Relaxed point defects in SrTa2O4 (Pmmn)

Each is one defect in a periodic cell, named by the atoms that it adds and removes. Nearby atoms may have rearranged, and its site needn't be the most stable one. Unless it was free, the lattice is the bulk crystal's, which may come from another functional.

One interstitial Sr atom (O64Sr17Ta32, charge +2), loosely relaxed in r2SCAN:
113
Lattice="-5.8483 0 10.126 -5.8483 0 -10.126 0 -12.6081 0" pbc="T T T"
Sr -5.938 -6.268 -8.524
Ta -5.864 -9.462 -8.413
O -7.305 -8.091 -7.552
O -4.396 -8.092 -7.614
O -4.396 -10.739 -7.541
Ta -5.851 -3.175 -6.798
Sr -7.313 -0.043 -6.102
Ta -7.32 -9.443 -5.875
Ta -4.397 -9.427 -5.896
Sr -7.463 -6.237 -5.777
O -8.765 -10.79 -5.054
O -5.862 -10.77 -5.058
O -2.931 -10.769 -5.058
O -5.856 -4.484 -5.085
O -2.937 -4.484 -5.085
O -5.835 -1.815 -5.121
O -2.957 -1.814 -5.12
O -8.793 -8.13 -5.009
O -5.877 -8.096 -5.044
O -2.915 -8.096 -5.044
Ta -7.319 -3.109 -4.257
Ta -4.396 -3.144 -4.264
Sr -4.397 -12.533 -4.061
Sr -4.398 -6.354 -4.077
Ta -8.777 -9.481 -3.337
Ta -5.862 -9.451 -3.349
Ta -2.93 -9.451 -3.349
O -7.321 -4.414 -2.637
O -4.396 -4.437 -2.573
O -7.314 -1.833 -2.59
O -4.397 -1.845 -2.574
O -10.245 -10.764 -2.466
O -7.305 -10.752 -2.51
O -1.487 -10.752 -2.51
O -4.396 -10.732 -2.483
O -10.244 -8.188 -2.477
O -7.328 -8.174 -2.54
O -4.396 -8.14 -2.486
Ta -8.786 -3.132 -1.74
Ta -5.846 -3.133 -1.741
Ta -2.947 -3.132 -1.741
Sr -7.229 -6.245 -1.211
Sr -1.569 -6.243 -1.213
Sr -7.324 -0.045 -1.006
Sr -1.467 -0.045 -1.005
Ta -10.244 -9.45 -0.821
Ta -7.318 -9.451 -0.819
Ta -1.474 -9.45 -0.82
Ta -4.396 -9.432 -0.824
O -8.748 -4.508 -0.082
O -8.771 -10.787 0.023
O -5.866 -10.764 0.029
O -2.926 -10.764 0.029
O -0.021 -10.787 0.023
O -8.756 -8.121 0.015
O -5.882 -8.09 0.017
O -2.91 -8.089 0.017
O -0.035 -8.122 0.015
O -5.846 -4.487 -0.046
O -2.948 -4.487 -0.046
O -8.797 -1.841 -0.02
O -5.846 -1.817 -0.029
O -2.947 -1.817 -0.029
Ta -10.245 -3.205 0.782
Ta -7.309 -3.157 0.803
Ta -4.396 -3.151 0.8
Ta -1.485 -3.157 0.803
Sr -10.244 -12.568 1.012
Sr -4.396 -12.532 1.003
Sr -4.398 -6.35 1.013
Sr -8.705 -6.266 1.605
Ta -8.775 -9.461 1.712
Ta -5.864 -9.426 1.725
Ta -2.93 -9.426 1.725
O -10.246 -4.55 2.49
O -7.291 -4.514 2.51
O -1.503 -4.514 2.509
O -4.398 -4.437 2.506
O -10.245 -1.913 2.47
O -7.331 -1.878 2.466
O -4.397 -1.854 2.487
O -1.462 -1.88 2.467
O -7.314 -10.725 2.555
O -4.397 -10.725 2.574
O -1.48 -10.724 2.555
O -7.335 -8.091 2.574
O -4.397 -8.14 2.593
Ta -8.79 -3.174 3.33
Ta -5.843 -3.145 3.33
Ta -2.952 -3.144 3.33
Sr -7.328 -0.043 4.025
Ta -4.396 -9.455 4.241
Ta -7.32 -9.442 4.249
Sr -7.178 -6.239 4.351
O -5.851 -1.789 5.016
O -2.941 -1.789 5.017
O -5.876 -10.79 5.073
O -5.847 -8.131 5.118
O -5.816 -4.441 5.066
O -2.978 -4.441 5.066
Ta -7.321 -3.109 5.868
Ta -4.397 -3.105 5.874
Sr -4.397 -12.533 6.06
Sr -4.396 -6.355 6.183
Ta -5.864 -9.481 6.79
O -7.321 -4.412 7.489
O -7.327 -1.831 7.536
O -7.312 -8.172 7.586
O -4.397 -4.405 7.554
O -4.396 -1.829 7.577
Ta -5.854 -3.132 8.386
O -5.894 -4.507 10.043
O -5.843 -1.841 10.106

One interstitial Ta atom (O64Sr16Ta33, charge +1), loosely relaxed in r2SCAN:
113
Lattice="-5.8483 0 10.126 -5.8483 0 -10.126 0 -12.6081 0" pbc="T T T"
Ta -5.787 -9.443 -8.374
Ta -6.66 -5.068 -8.23
O -4.517 -4.5 -7.718
O -7.232 -10.754 -7.555
O -7.224 -8.181 -7.493
Ta -5.868 -3.074 -6.759
Sr -7.335 -0.043 -6.064
Ta -7.242 -9.481 -5.856
Ta -4.311 -9.472 -5.872
Sr -7.31 -6.352 -5.465
O -5.824 -4.436 -5.07
O -2.974 -1.807 -5.146
O -8.707 -10.816 -5.015
O -5.795 -10.807 -5.027
O -8.746 -8.178 -4.984
O -5.759 -8.158 -5.003
O -5.89 -1.787 -5.048
Ta -7.349 -3.143 -4.258
Ta -4.411 -3.128 -4.27
Sr -4.357 -12.525 -4.054
Sr -4.258 -6.368 -4.052
Ta -8.703 -9.485 -3.315
Ta -5.776 -9.472 -3.319
Ta -2.844 -9.46 -3.324
O -7.343 -4.465 -2.626
O -4.409 -4.426 -2.59
O -7.362 -1.857 -2.61
O -4.438 -1.838 -2.598
O -10.176 -10.776 -2.454
O -7.229 -10.763 -2.497
O -4.302 -10.755 -2.452
O -10.165 -8.172 -2.467
O -7.239 -8.164 -2.514
O -4.307 -8.153 -2.467
Ta -8.813 -3.158 -1.766
Ta -5.88 -3.142 -1.761
Ta -2.979 -3.097 -1.785
Sr -1.506 -6.264 -1.115
Sr -7.176 -6.261 -1.028
Sr -7.301 -0.051 -1.03
Sr -1.458 -0.01 -1.033
Ta -10.166 -9.464 -0.809
Ta -7.226 -9.468 -0.808
Ta -4.308 -9.449 -0.8
Ta -1.388 -9.438 -0.791
O -8.808 -4.486 -0.076
O -5.856 -4.46 -0.057
O -2.958 -4.39 -0.108
O -8.809 -1.824 -0.072
O -5.888 -1.806 -0.056
O -11.645 -1.746 -0.067
O -3.066 -1.73 -0.103
O -11.652 -10.774 0.039
O -8.688 -10.803 0.028
O -5.79 -10.79 0.027
O -2.839 -10.774 0.049
O -8.647 -8.153 0.009
O -11.628 -8.093 0.033
O -5.781 -8.125 0.041
O -2.837 -8.114 0.045
O -0.034 -4.491 -0.038
Ta -1.544 -2.958 0.717
Ta -10.251 -3.131 0.752
Ta -7.348 -3.144 0.774
Ta -4.448 -3.119 0.761
Sr -9.967 -6.483 0.941
Sr -10.2 -12.519 0.99
Sr -4.376 -12.523 1.017
Sr -4.247 -6.356 1.128
Ta -8.686 -9.481 1.734
Ta -5.782 -9.465 1.736
Ta -2.836 -9.449 1.759
O -7.375 -4.434 2.44
O -4.556 -4.38 2.443
O -10.258 -1.854 2.428
O -7.379 -1.841 2.434
O -4.404 -1.87 2.47
O -1.516 -1.814 2.474
O -10.162 -10.761 2.597
O -7.233 -10.765 2.559
O -4.312 -10.761 2.602
O -10.139 -8.169 2.599
O -7.245 -8.172 2.557
O -4.332 -8.192 2.618
O -2.409 -5.549 2.667
Ta -2.984 -3.263 3.293
Ta -8.821 -3.15 3.297
Ta -5.903 -3.116 3.291
Sr -7.271 -6.255 4.006
Sr -7.313 -0.046 4.036
Ta -7.245 -9.469 4.258
Ta -4.332 -9.483 4.259
O -8.807 -4.468 4.991
O -5.877 -4.464 5.004
O -2.964 -1.862 4.978
O -5.86 -1.804 4.999
O -8.694 -10.801 5.102
O -5.815 -10.81 5.096
O -8.686 -8.127 5.094
O -5.81 -8.138 5.093
O -3.001 -4.472 5.08
Ta -7.345 -3.124 5.837
Ta -4.426 -3.143 5.842
Sr -4.373 -12.545 6.062
Sr -4.459 -6.374 6.094
Ta -5.79 -9.471 6.801
O -7.346 -4.401 7.503
O -4.453 -4.428 7.541
O -4.414 -1.855 7.528
O -7.339 -1.806 7.478
O -7.241 -10.742 7.636
O -7.232 -8.161 7.612
Ta -5.878 -3.108 8.342

One interstitial Ta atom (O64Sr16Ta33, charge +3), loosely relaxed in r2SCAN:
113
Lattice="-5.8483 0 10.126 -5.8483 0 -10.126 0 -12.6081 0" pbc="T T T"
Ta -5.906 -9.469 -8.374
O -7.327 -10.726 -7.553
O -4.388 -8.196 -7.551
O -4.399 -4.367 -7.573
O -4.491 -1.853 -7.561
O -7.318 -8.183 -7.545
Ta -5.883 -3.16 -6.771
Sr -7.225 -0.094 -6.168
Sr -7.301 -6.237 -6.059
Ta -7.308 -9.462 -5.872
Ta -4.391 -9.467 -5.884
O -8.741 -10.792 -5.066
O -8.759 -8.148 -5.059
O -5.842 -4.504 -5.079
O -2.959 -4.48 -5.087
O -5.86 -1.829 -5.073
O -2.965 -1.794 -5.057
O -5.853 -10.776 -5.025
O -2.929 -10.796 -5.023
O -2.924 -8.151 -5.03
O -5.849 -8.146 -5.028
Ta -7.324 -3.174 -4.246
Ta -4.408 -3.155 -4.235
Sr -4.416 -12.577 -4.017
Sr -4.384 -6.343 -4.031
Ta -8.735 -9.474 -3.415
Ta -2.92 -9.465 -3.316
Ta -5.868 -9.449 -3.318
O -7.331 -4.446 -2.586
O -7.33 -1.88 -2.618
O -1.439 -10.758 -2.476
O -7.349 -10.727 -2.486
O -4.403 -10.741 -2.459
O -7.361 -8.165 -2.486
O -4.389 -8.173 -2.465
O -4.409 -4.457 -2.543
O -4.417 -1.862 -2.539
Ta -8.807 -3.15 -1.728
Ta -5.859 -3.162 -1.72
Ta -2.957 -3.162 -1.722
Sr -7.144 -0.116 -1.129
Sr -7.259 -6.166 -0.997
Sr -1.549 -6.186 -1.002
Ta -10.241 -8.327 -0.899
Sr -1.508 -0.151 -0.941
Ta -10.245 -10.764 -0.798
Ta -4.39 -9.454 -0.802
Ta -1.472 -9.456 -0.771
Ta -7.306 -9.438 -0.758
O -8.782 -1.782 -0.059
O -5.849 -10.77 0.029
O -2.934 -10.774 0.037
O -5.854 -8.141 0.044
O -2.929 -8.137 0.035
O -5.86 -4.47 0.003
O -2.979 -4.493 -0.017
O -8.815 -4.448 0.001
O -0.037 -1.86 -0.045
O -5.84 -1.821 -0.015
O -2.97 -1.845 -0.011
O -8.521 -11.017 0.16
O -0.194 -10.999 0.201
O -8.627 -7.861 0.218
O -0.152 -7.917 0.219
Ta -4.412 -3.158 0.828
Ta -1.483 -3.175 0.816
Ta -10.276 -3.097 0.803
Ta -7.34 -3.123 0.826
Sr -4.387 -12.581 1.035
Sr -4.399 -6.343 1.037
Sr -10.26 -6.185 1.248
Ta -5.851 -9.475 1.738
Ta -2.935 -9.456 1.73
Ta -8.725 -9.438 1.741
Sr -9.12 -0.133 1.73
O -10.233 -10.725 2.528
O -4.438 -4.453 2.519
O -1.479 -4.478 2.47
O -7.357 -4.406 2.487
O -4.402 -1.861 2.523
O -1.505 -1.899 2.471
O -7.349 -1.761 2.509
O -7.345 -10.792 2.59
O -4.388 -10.763 2.591
O -7.303 -8.194 2.59
O -4.399 -8.171 2.597
Ta -2.955 -3.18 3.33
Ta -5.871 -3.133 3.34
Ta -8.809 -3.115 3.369
Sr -7.351 -6.22 4.036
Ta -4.388 -9.471 4.227
Ta -7.319 -9.476 4.259
Sr -7.226 -0.078 4.313
O -5.878 -4.479 5.017
O -2.946 -4.502 5.025
O -2.919 -1.853 5.01
O -5.853 -10.794 5.088
O -5.877 -8.161 5.077
O -5.829 -1.838 5.059
Sr -4.416 -6.263 5.881
Ta -7.334 -3.157 5.893
Ta -4.398 -3.171 5.876
Sr -4.285 -0.072 5.9
Ta -5.902 -9.48 6.738
O -4.367 -10.911 7.427
O -4.363 -8.075 7.361
O -7.335 -4.454 7.527
O -7.333 -1.87 7.538
O -4.403 -1.864 7.546
O -7.284 -8.172 7.631
O -4.403 -4.466 7.558
Ta -5.857 -3.164 8.399
O -5.84 -4.485 10.108

One interstitial Ta atom (O64Sr16Ta33, charge -1), loosely relaxed in r2SCAN:
113
Lattice="-5.8483 0 10.126 -5.8483 0 -10.126 0 -12.6081 0" pbc="T T T"
Ta -6.687 -4.921 -8.452
Ta -5.796 -9.481 -8.369
O -4.465 -4.484 -7.721
O -7.325 -1.733 -7.559
O -7.253 -10.779 -7.539
O -7.225 -8.228 -7.498
Ta -5.868 -3.105 -6.755
Sr -7.32 -0.041 -5.977
Ta -4.322 -9.482 -5.861
Ta -7.251 -9.489 -5.848
Sr -7.276 -6.31 -5.786
O -2.968 -1.807 -5.125
O -8.726 -10.808 -5.004
O -5.8 -10.811 -5.005
O -8.725 -8.161 -4.994
O -5.781 -8.159 -5.003
O -5.825 -4.45 -5.045
O -5.876 -1.795 -5.027
Ta -7.344 -3.154 -4.261
Ta -4.404 -3.137 -4.259
Sr -4.319 -6.352 -4.05
Sr -4.351 -12.542 -4.042
Ta -8.711 -9.477 -3.311
Ta -5.789 -9.467 -3.31
Ta -2.855 -9.453 -3.315
O -7.329 -4.463 -2.614
O -4.414 -4.434 -2.566
O -7.358 -1.842 -2.622
O -4.436 -1.835 -2.604
O -10.184 -10.778 -2.459
O -7.241 -10.765 -2.496
O -10.174 -8.173 -2.46
O -7.252 -8.169 -2.496
O -4.322 -8.149 -2.461
O -4.314 -10.754 -2.449
Ta -8.8 -3.159 -1.769
Ta -5.878 -3.126 -1.755
Ta -2.973 -3.093 -1.766
Sr -1.453 -6.243 -1.075
Sr -1.444 -0.04 -1.054
Sr -7.196 -6.243 -1.025
Sr -7.325 -0.061 -1.034
Ta -10.177 -9.478 -0.804
Ta -7.239 -9.475 -0.802
Ta -1.398 -9.451 -0.783
Ta -4.319 -9.449 -0.795
O -11.308 -4.854 -0.186
O -3.147 -1.644 -0.19
O -8.715 -4.471 -0.069
O -3.004 -4.313 -0.065
O -8.815 -1.815 -0.08
O -5.91 -1.763 -0.054
O -11.628 -1.75 -0.073
O -11.659 -10.8 0.038
O -8.698 -10.818 0.034
O -5.805 -10.788 0.032
O -2.852 -10.78 0.048
O -8.662 -8.176 0.018
O -5.8 -8.128 0.041
O -2.849 -8.126 0.048
O -5.856 -4.439 -0.045
O -11.627 -8.142 0.053
Ta -10.25 -3.192 0.72
Ta -7.344 -3.12 0.785
Ta -4.469 -3.059 0.784
Ta -1.632 -2.81 0.8
Sr -10.214 -12.567 1
Sr -4.387 -12.506 1.012
Sr -9.948 -6.459 0.998
Sr -4.286 -6.309 1.092
Ta -8.698 -9.497 1.742
Ta -5.795 -9.456 1.743
Ta -2.847 -9.456 1.761
O -2.416 -5.667 2.357
O -7.36 -4.426 2.449
O -10.276 -1.884 2.42
O -4.538 -4.336 2.462
O -7.396 -1.821 2.451
O -4.448 -1.789 2.513
O -10.165 -10.789 2.613
O -7.236 -10.765 2.574
O -4.33 -10.75 2.61
O -10.158 -8.208 2.61
O -7.265 -8.166 2.566
O -4.34 -8.181 2.61
Ta -2.981 -3.182 3.29
Ta -8.831 -3.149 3.299
Ta -5.903 -3.095 3.313
Sr -7.273 -6.232 4.029
Sr -7.31 -0.055 4.051
Ta -7.255 -9.46 4.267
Ta -4.337 -9.467 4.263
O -8.804 -4.481 5.004
O -5.868 -4.473 5.012
O -2.987 -4.48 5.03
O -5.869 -1.797 5.038
O -2.968 -1.837 5.006
O -8.697 -10.802 5.115
O -5.819 -10.8 5.103
O -8.703 -8.12 5.101
O -5.814 -8.122 5.102
Ta -4.416 -3.149 5.849
Ta -7.341 -3.14 5.864
Sr -4.39 -12.565 6.076
Sr -4.382 -6.367 6.077
Ta -5.799 -9.463 6.807
O -7.35 -4.436 7.516
O -4.402 -4.446 7.507
O -4.416 -1.869 7.548
O -7.319 -1.836 7.497
O -7.253 -10.744 7.634
O -7.243 -8.163 7.631
Ta -5.859 -3.189 8.395

One interstitial Ta atom (O64Sr16Ta33, charge -3), loosely relaxed in r2SCAN:
113
Lattice="-5.8483 0 10.126 -5.8483 0 -10.126 0 -12.6081 0" pbc="T T T"
Ta -6.125 -10.66 -8.261
Ta -5.982 -8.37 -8.329
O -7.28 -4.467 -7.62
O -7.277 -1.933 -7.629
Ta -5.804 -3.167 -6.79
Sr -7.395 -12.594 -6.166
Sr -7.315 -6.226 -5.952
Ta -4.424 -9.449 -5.907
Ta -7.377 -9.42 -5.835
O -8.772 -4.489 -5.061
O -5.792 -4.474 -5.076
O -5.817 -1.819 -5.103
O -8.79 -10.814 -4.986
O -5.881 -10.755 -4.965
O -2.936 -10.792 -5.005
O -5.861 -8.056 -5.003
O -2.906 -8.124 -5.019
Ta -4.352 -3.141 -4.255
Ta -7.278 -3.144 -4.248
Sr -4.434 -12.513 -4.088
Sr -4.343 -6.369 -4.09
Ta -8.797 -9.462 -3.315
Ta -5.884 -9.417 -3.331
Ta -2.936 -9.444 -3.338
O -10.196 -4.454 -2.555
O -7.264 -4.456 -2.597
O -4.349 -4.454 -2.572
O -10.196 -1.863 -2.557
O -7.264 -1.85 -2.584
O -4.346 -1.849 -2.556
O -10.238 -10.773 -2.483
O -1.509 -10.76 -2.519
O -7.317 -10.739 -2.482
O -4.424 -10.719 -2.492
O -10.259 -8.191 -2.478
O -1.477 -8.161 -2.526
O -7.35 -8.147 -2.482
O -4.404 -8.111 -2.478
Ta -8.732 -3.156 -1.742
Ta -5.794 -3.16 -1.73
Ta -2.894 -3.17 -1.726
Sr -7.221 -6.268 -1.019
Sr -1.453 -6.267 -0.991
Sr -7.187 -0.034 -1.017
Sr -1.52 -0.058 -0.92
Ta -10.271 -9.49 -0.806
Ta -7.334 -9.451 -0.789
Ta -1.464 -9.467 -0.831
Ta -4.416 -9.417 -0.831
O -3.02 -10.733 -0.158
O -8.712 -4.479 -0.053
O -8.707 -1.839 -0.054
O -8.748 -10.793 0.033
O -5.867 -10.791 0.027
O -8.753 -8.127 0.02
O -2.913 -8.13 0.034
O -11.636 -4.484 -0.042
O -5.788 -4.511 -0.023
O -2.907 -4.511 -0.02
O -2.906 -1.885 -0.017
O -11.65 -1.846 -0.023
O -5.781 -1.838 -0.023
O -5.876 -8.105 0.064
Ta -10.194 -3.16 0.803
Ta -7.255 -3.163 0.811
Ta -4.348 -3.184 0.818
Ta -1.423 -3.188 0.831
Sr -10.071 -6.271 0.908
Sr -10.028 -0.038 0.923
Sr -4.207 -12.537 1.056
Sr -4.28 -6.432 1.105
O -1.949 -11.808 1.692
Ta -5.896 -9.491 1.747
Ta -2.942 -9.569 1.759
Ta -8.823 -9.464 1.768
O -7.281 -4.459 2.473
O -4.361 -4.472 2.523
O -10.185 -4.445 2.497
O -10.194 -1.875 2.491
O -7.276 -1.859 2.468
O -4.351 -1.887 2.509
O -7.341 -10.771 2.568
O -4.468 -10.803 2.633
O -7.32 -8.188 2.572
O -4.467 -8.227 2.611
O -10.047 -11.005 2.728
O -1.905 -7.98 2.722
O -10.04 -7.9 2.743
Ta -8.75 -3.154 3.329
Ta -5.811 -3.163 3.338
Ta -2.9 -3.177 3.346
Sr -7.335 -6.288 4.026
Sr -7.333 -0.043 4.05
Ta -7.335 -9.476 4.266
Ta -4.421 -9.489 4.277
O -8.752 -4.482 5.033
O -5.825 -4.498 5.035
O -8.757 -1.814 5.035
O -5.816 -1.819 5.032
O -2.92 -1.836 5.04
O -5.9 -10.844 5.109
O -5.897 -8.127 5.098
O -3.026 -8.107 5.153
Ta -7.282 -3.152 5.882
Ta -4.364 -3.159 5.874
Sr -4.391 -12.549 6.085
Sr -4.452 -6.393 6.101
Ta -5.884 -9.484 6.795
O -7.271 -4.455 7.533
O -7.277 -1.866 7.553
Ta -5.806 -3.156 8.401
O -5.807 -11.037 9.888
O -5.797 -7.983 9.882

One interstitial Ta atom (O64Sr16Ta33, charge +2, atomic moments summing to 0.8 μB), loosely relaxed in r2SCAN:
113
Lattice="-5.8483 0 10.126 -5.8483 0 -10.126 0 -12.6081 0" pbc="T T T"
Ta -5.916 -9.466 -8.391
O -4.39 -8.196 -7.558
O -4.399 -4.374 -7.573
O -4.488 -1.853 -7.561
O -7.325 -8.178 -7.544
Ta -5.882 -3.16 -6.771
Sr -7.23 -0.083 -6.165
Sr -7.302 -6.245 -6.059
Ta -7.31 -9.459 -5.873
Ta -4.389 -9.469 -5.895
O -8.739 -10.791 -5.065
O -8.758 -8.142 -5.061
O -5.842 -4.504 -5.078
O -2.957 -4.483 -5.085
O -5.859 -1.827 -5.073
O -2.962 -1.794 -5.057
O -5.852 -10.781 -5.036
O -2.927 -10.803 -5.032
O -5.845 -8.14 -5.04
O -2.921 -8.148 -5.039
Ta -7.325 -3.173 -4.245
Ta -4.407 -3.155 -4.235
Sr -4.414 -12.568 -4.017
Sr -4.384 -6.352 -4.033
Ta -8.731 -9.464 -3.395
Ta -2.919 -9.466 -3.323
Ta -5.859 -9.447 -3.328
O -7.33 -4.447 -2.584
O -7.328 -1.879 -2.613
O -1.455 -10.763 -2.477
O -7.325 -10.729 -2.499
O -4.4 -10.743 -2.463
O -4.384 -8.17 -2.47
O -1.452 -8.17 -2.496
O -7.326 -8.15 -2.502
O -4.407 -4.457 -2.544
O -4.416 -1.861 -2.54
Ta -8.806 -3.151 -1.726
Ta -5.859 -3.162 -1.719
Ta -2.956 -3.161 -1.72
Sr -7.162 -0.098 -1.127
Sr -7.271 -6.184 -0.996
Sr -1.542 -6.2 -1.001
Ta -10.244 -8.367 -0.875
Sr -1.496 -0.138 -0.937
Ta -10.261 -10.74 -0.777
Ta -4.391 -9.453 -0.803
Ta -1.477 -9.456 -0.776
Ta -7.303 -9.437 -0.781
O -8.781 -1.786 -0.055
O -5.843 -10.775 0.025
O -2.943 -10.776 0.034
O -5.851 -8.135 0.04
O -2.937 -8.132 0.033
O -5.862 -4.473 0.002
O -2.977 -4.494 -0.015
O -8.815 -4.449 0.003
O -0.036 -1.863 -0.043
O -5.843 -1.818 -0.015
O -2.967 -1.843 -0.01
O -8.506 -11.017 0.165
O -0.232 -11.009 0.228
O -8.608 -7.868 0.231
O -0.174 -7.895 0.232
Ta -4.412 -3.157 0.826
Ta -1.483 -3.175 0.817
Ta -10.275 -3.099 0.807
Ta -7.339 -3.126 0.826
Sr -4.388 -12.572 1.028
Sr -4.401 -6.352 1.031
Sr -10.259 -6.198 1.24
Ta -5.849 -9.476 1.738
Ta -2.939 -9.454 1.732
Ta -8.72 -9.441 1.725
Sr -9.122 -0.121 1.727
O -10.238 -10.726 2.518
O -4.437 -4.454 2.518
O -1.48 -4.477 2.474
O -7.355 -4.409 2.489
O -4.402 -1.86 2.522
O -1.504 -1.897 2.474
O -7.349 -1.763 2.51
O -7.34 -10.798 2.589
O -4.389 -10.768 2.592
O -1.487 -10.725 2.575
O -7.299 -8.194 2.588
O -4.402 -8.166 2.597
Ta -2.956 -3.178 3.332
Ta -5.869 -3.134 3.342
Ta -8.81 -3.118 3.369
Sr -7.345 -6.232 4.037
Ta -4.389 -9.47 4.229
Ta -7.316 -9.478 4.257
Sr -7.22 -0.07 4.31
O -5.876 -4.482 5.02
O -2.946 -4.503 5.027
O -2.92 -1.849 5.013
O -5.85 -10.799 5.086
O -5.877 -8.156 5.07
O -5.827 -1.837 5.061
Sr -4.414 -6.28 5.894
Ta -7.332 -3.158 5.894
Ta -4.398 -3.171 5.877
Sr -4.285 -0.054 5.914
Ta -5.889 -9.48 6.752
O -4.369 -10.894 7.429
O -4.383 -8.087 7.363
O -7.335 -4.454 7.53
O -7.332 -1.87 7.54
O -4.402 -1.865 7.548
O -4.401 -4.466 7.559
Ta -5.856 -3.164 8.4
O -5.841 -4.484 10.11

One interstitial Ta atom (O64Sr16Ta33, charge -2, atomic moments summing to 0.7 μB), loosely relaxed in r2SCAN:
113
Lattice="-5.8483 0 10.126 -5.8483 0 -10.126 0 -12.6081 0" pbc="T T T"
Ta -6.019 -8.33 -8.343
Ta -6.161 -10.645 -8.227
O -7.278 -4.47 -7.621
O -7.276 -1.931 -7.629
Ta -5.804 -3.167 -6.791
Sr -7.403 -0.02 -6.144
Ta -4.41 -9.455 -5.895
Sr -7.32 -6.209 -5.944
Ta -7.368 -9.435 -5.83
O -8.774 -4.487 -5.058
O -5.792 -4.474 -5.076
O -5.816 -1.816 -5.103
O -8.791 -10.808 -4.991
O -5.876 -10.759 -4.96
O -2.934 -10.79 -5.009
O -5.864 -8.08 -5.025
O -2.907 -8.123 -5.025
Ta -4.352 -3.142 -4.255
Ta -7.277 -3.142 -4.246
Sr -4.423 -12.522 -4.078
Sr -4.348 -6.364 -4.092
Ta -8.795 -9.464 -3.314
Ta -5.881 -9.423 -3.33
Ta -2.932 -9.444 -3.336
O -10.196 -4.454 -2.554
O -7.264 -4.452 -2.597
O -4.349 -4.456 -2.573
O -10.198 -1.862 -2.555
O -4.344 -1.851 -2.556
O -7.263 -1.849 -2.586
O -10.239 -10.769 -2.48
O -1.503 -10.759 -2.517
O -7.315 -10.74 -2.483
O -4.417 -10.718 -2.487
O -10.256 -8.193 -2.476
O -7.347 -8.15 -2.486
O -1.472 -8.164 -2.522
O -4.4 -8.115 -2.478
Ta -8.732 -3.153 -1.742
Ta -5.792 -3.16 -1.73
Ta -2.895 -3.171 -1.727
Sr -7.212 -6.262 -1.026
Sr -1.46 -6.253 -1.013
Sr -7.182 -0.041 -1.014
Sr -1.517 -0.063 -0.928
Ta -10.258 -9.488 -0.804
Ta -7.327 -9.453 -0.793
Ta -1.454 -9.473 -0.831
Ta -4.41 -9.419 -0.828
O -3.011 -10.729 -0.143
O -8.709 -4.475 -0.055
O -8.708 -1.833 -0.053
O -8.745 -10.798 0.029
O -5.861 -10.789 0.026
O -8.751 -8.134 0.025
O -2.898 -8.138 0.047
O -11.634 -4.491 -0.04
O -5.788 -4.509 -0.024
O -2.906 -4.514 -0.02
O -2.904 -1.885 -0.017
O -11.652 -1.846 -0.024
O -5.778 -1.837 -0.023
O -5.872 -8.109 0.062
Ta -10.194 -3.158 0.802
Ta -7.254 -3.16 0.811
Ta -4.347 -3.184 0.818
Ta -1.423 -3.189 0.832
Sr -10.043 -6.259 0.91
Sr -10.046 -0.038 0.899
Sr -4.207 -12.547 1.057
Sr -4.287 -6.422 1.1
O -1.931 -11.817 1.702
Ta -5.898 -9.491 1.745
Ta -2.962 -9.561 1.768
Ta -8.815 -9.471 1.751
O -7.283 -4.459 2.47
O -4.362 -4.472 2.522
O -10.184 -4.444 2.497
O -10.197 -1.868 2.488
O -7.274 -1.859 2.467
O -4.349 -1.889 2.509
O -7.347 -10.771 2.566
O -4.469 -10.801 2.63
O -7.327 -8.188 2.569
O -4.469 -8.227 2.609
O -10.101 -10.978 2.721
O -1.916 -7.966 2.726
O -10.065 -7.94 2.716
Ta -8.748 -3.151 3.328
Ta -5.811 -3.164 3.337
Ta -2.9 -3.178 3.345
Sr -7.323 -6.278 4.028
Sr -7.326 -0.052 4.046
Ta -7.337 -9.475 4.264
Ta -4.426 -9.491 4.274
O -8.753 -4.483 5.031
O -5.823 -4.498 5.036
O -8.757 -1.813 5.035
O -5.814 -1.82 5.032
O -2.924 -1.833 5.043
O -5.901 -10.834 5.108
O -5.895 -8.133 5.098
O -3.02 -8.126 5.148
Ta -7.282 -3.152 5.881
Ta -4.364 -3.158 5.877
Sr -4.4 -12.553 6.092
Sr -4.443 -6.389 6.102
Ta -5.882 -9.482 6.795
O -7.272 -4.455 7.528
O -7.276 -1.868 7.552
Ta -5.806 -3.158 8.401
O -5.812 -11.02 9.903
O -5.802 -7.971 9.894
